Relaxed structures: Zn5In2S8

A uniaxial stress strained Zn5In2S8 along [110]. Positive strain is tensile. Indices refer to the conventional cell of the ordered crystal (I-4m2). On the cubic axes of the simpler crystal in which Zn and In aren't told apart, [110] is of the type <100>. The atoms and the rest of the lattice relaxed, so that the only stress is the imposed one.

Zn5In2S8 (I-4m2), relaxed in HSE06 (VASP):
{"group": "I-4m2", "cell": {"a": 7.728, "c": 11.004}, "sites": [["In", "4f", 0, 0.5, 0.5109], ["S", "8i", 0, 0.2303, 0.6248], ["S", "8i", 0, 0.2438, 0.1293], ["Zn", "2a", 0, 0, 0], ["Zn", "8h", 0.2384, 0.2616, 0.75]]}

Zn5In2S8 (I-4m2), relaxed in PBEsol (VASP):
{"group": "I-4m2", "cell": {"a": 7.626, "c": 10.885}, "sites": [["In", "4f", 0, 0.5, 0.5117], ["S", "8i", 0, 0.224, 0.6239], ["S", "8i", 0, 0.2423, 0.1306], ["Zn", "2a", 0, 0, 0], ["Zn", "8h", 0.2378, 0.2622, 0.75]]}

Zn5In2S8 (I-4m2), -1.6% uniaxial strain along [110], relaxed in HSE06 (VASP):
{"group": "F222", "cell": {"a": 10.753, "b": 10.994, "c": 11.071}, "sites": [["In", "8h", 0.25, 0.25, 0.5108], ["S", "16k", 0.1143, 0.1154, 0.6248], ["S", "16k", 0.122, 0.1218, 0.1292], ["Zn", "4a", 0, 0, 0], ["Zn", "8i", 0.25, 0.0117, 0.75], ["Zn", "8j", 0.0117, 0.25, 0.75]]}

Zn5In2S8 (I-4m2), -1.6% uniaxial strain along [110], relaxed in PBEsol (VASP):
{"group": "F222", "cell": {"a": 10.612, "b": 10.853, "c": 10.951}, "sites": [["In", "8h", 0.25, 0.25, 0.5118], ["S", "16k", 0.111, 0.1122, 0.624], ["S", "16k", 0.1213, 0.1211, 0.1305], ["Zn", "4a", 0, 0, 0], ["Zn", "8i", 0.25, 0.0122, 0.75], ["Zn", "8j", 0.0122, 0.25, 0.75]]}

Zn5In2S8 (I-4m2), -1.6% uniaxial strain along [110], relaxed in r2SCAN (VASP):
{"group": "F222", "cell": {"a": 10.702, "b": 10.929, "c": 11.027}, "sites": [["In", "8h", 0.25, 0.25, 0.511], ["S", "16k", 0.1132, 0.1141, 0.6252], ["S", "16k", 0.1213, 0.1213, 0.13], ["Zn", "4a", 0, 0, 0], ["Zn", "8i", 0.25, 0.0115, 0.75], ["Zn", "8j", 0.012, 0.25, 0.75]]}

Zn5In2S8 (I-4m2), -0.8% uniaxial strain along [110], relaxed in HSE06 (VASP):
{"group": "F222", "cell": {"a": 10.84, "b": 10.964, "c": 11.042}, "sites": [["In", "8h", 0.25, 0.25, 0.5109], ["S", "16k", 0.1147, 0.1153, 0.6249], ["S", "16k", 0.122, 0.1219, 0.1293], ["Zn", "4a", 0, 0, 0], ["Zn", "8i", 0.25, 0.0116, 0.75], ["Zn", "8j", 0.0116, 0.25, 0.75]]}

Zn5In2S8 (I-4m2), -0.8% uniaxial strain along [110], relaxed in PBEsol (VASP):
{"group": "F222", "cell": {"a": 10.698, "b": 10.819, "c": 10.918}, "sites": [["In", "8h", 0.25, 0.25, 0.5117], ["S", "16k", 0.1115, 0.1121, 0.6239], ["S", "16k", 0.1212, 0.1211, 0.1306], ["Zn", "4a", 0, 0, 0], ["Zn", "8i", 0.25, 0.0122, 0.75], ["Zn", "8j", 0.0122, 0.25, 0.75]]}

Zn5In2S8 (I-4m2), -0.8% uniaxial strain along [110], relaxed in r2SCAN (VASP):
{"group": "F222", "cell": {"a": 10.789, "b": 10.896, "c": 10.994}, "sites": [["In", "8h", 0.25, 0.25, 0.5111], ["S", "16k", 0.1136, 0.114, 0.6252], ["S", "16k", 0.1213, 0.1214, 0.13], ["Zn", "4a", 0, 0, 0], ["Zn", "8i", 0.25, 0.0115, 0.75], ["Zn", "8j", 0.0118, 0.25, 0.75]]}

Zn5In2S8 (I-4m2), +0.8% uniaxial strain along [110], relaxed in HSE06 (VASP):
{"group": "F222", "cell": {"a": 10.899, "b": 10.975, "c": 11.015}, "sites": [["In", "8i", 0.25, 0.0109, 0.75], ["S", "16k", 0.1151, 0.1248, 0.6156], ["S", "16k", 0.122, 0.1293, 0.1219], ["Zn", "4a", 0, 0, 0], ["Zn", "8h", 0.25, 0.25, 0.5116], ["Zn", "8j", 0.0115, 0.25, 0.75]]}

Zn5In2S8 (I-4m2), +0.8% uniaxial strain along [110], relaxed in PBEsol (VASP):
{"group": "F222", "cell": {"a": 10.752, "b": 10.854, "c": 10.871}, "sites": [["In", "8i", 0.25, 0.0117, 0.75], ["S", "16k", 0.1119, 0.1239, 0.6125], ["S", "16k", 0.1212, 0.1307, 0.1211], ["Zn", "4a", 0, 0, 0], ["Zn", "8h", 0.25, 0.25, 0.5122], ["Zn", "8j", 0.0121, 0.25, 0.75]]}

Zn5In2S8 (I-4m2), +0.8% uniaxial strain along [110], relaxed in r2SCAN (VASP):
{"group": "F222", "cell": {"a": 10.831, "b": 10.93, "c": 10.963}, "sites": [["In", "8i", 0.25, 0.0112, 0.75], ["S", "16k", 0.1139, 0.1252, 0.6144], ["S", "16k", 0.1214, 0.13, 0.1214], ["Zn", "4a", 0, 0, 0], ["Zn", "8h", 0.25, 0.25, 0.5114], ["Zn", "8j", 0.0116, 0.25, 0.75]]}

Zn5In2S8 (I-4m2), +1.6% uniaxial strain along [110], relaxed in HSE06 (VASP):
{"group": "F222", "cell": {"a": 10.868, "b": 10.948, "c": 11.103}, "sites": [["In", "8i", 0.25, 0.0109, 0.75], ["S", "16k", 0.115, 0.1249, 0.6161], ["S", "16k", 0.122, 0.1294, 0.1218], ["Zn", "4a", 0, 0, 0], ["Zn", "8h", 0.25, 0.25, 0.5115], ["Zn", "8j", 0.0115, 0.25, 0.75]]}

Zn5In2S8 (I-4m2), +1.6% uniaxial strain along [110], relaxed in PBEsol (VASP):
{"group": "F222", "cell": {"a": 10.721, "b": 10.824, "c": 10.957}, "sites": [["In", "8i", 0.25, 0.0117, 0.75], ["S", "16k", 0.1118, 0.1239, 0.613], ["S", "16k", 0.1213, 0.1307, 0.121], ["Zn", "4a", 0, 0, 0], ["Zn", "8h", 0.25, 0.25, 0.5121], ["Zn", "8j", 0.012, 0.25, 0.75]]}

Zn5In2S8 (I-4m2), +1.6% uniaxial strain along [110], relaxed in r2SCAN (VASP):
{"group": "F222", "cell": {"a": 10.799, "b": 10.898, "c": 11.05}, "sites": [["In", "8i", 0.25, 0.0111, 0.75], ["S", "16k", 0.1138, 0.1251, 0.6149], ["S", "16k", 0.1214, 0.1301, 0.1212], ["Zn", "4a", 0, 0, 0], ["Zn", "8h", 0.25, 0.25, 0.5116], ["Zn", "8j", 0.0116, 0.25, 0.75]]}

Zn5In2S8 (I-4m2), +1.6% uniaxial strain along [110], other dimensions held, relaxed in HSE06 (VASP):
{"group": "F222", "cell": {"a": 10.928, "b": 11.003, "c": 11.103}, "sites": [["In", "8i", 0.25, 0.0107, 0.75], ["S", "16k", 0.1157, 0.1252, 0.6165], ["S", "16k", 0.1221, 0.1291, 0.1219], ["Zn", "4a", 0, 0, 0], ["Zn", "8h", 0.25, 0.25, 0.5116], ["Zn", "8j", 0.0115, 0.25, 0.75]]}

Zn5In2S8 (I-4m2), +1.6% uniaxial strain along [110], other dimensions held, relaxed in PBEsol (VASP):
{"group": "F222", "cell": {"a": 10.785, "b": 10.885, "c": 10.957}, "sites": [["In", "8i", 0.25, 0.0115, 0.75], ["S", "16k", 0.1125, 0.1244, 0.6134], ["S", "16k", 0.1212, 0.1305, 0.1211], ["Zn", "4a", 0, 0, 0], ["Zn", "8h", 0.25, 0.25, 0.5121], ["Zn", "8j", 0.012, 0.25, 0.75]]}

Zn5In2S8 (I-4m2), +1.6% uniaxial strain along [110], other dimensions held, relaxed in r2SCAN (VASP):
{"group": "F222", "cell": {"a": 10.876, "b": 10.976, "c": 11.05}, "sites": [["In", "8i", 0.25, 0.011, 0.75], ["S", "16k", 0.1146, 0.1258, 0.6155], ["S", "16k", 0.1215, 0.1298, 0.1213], ["Zn", "4a", 0, 0, 0], ["Zn", "8h", 0.25, 0.25, 0.5117], ["Zn", "8j", 0.0114, 0.25, 0.75]]}
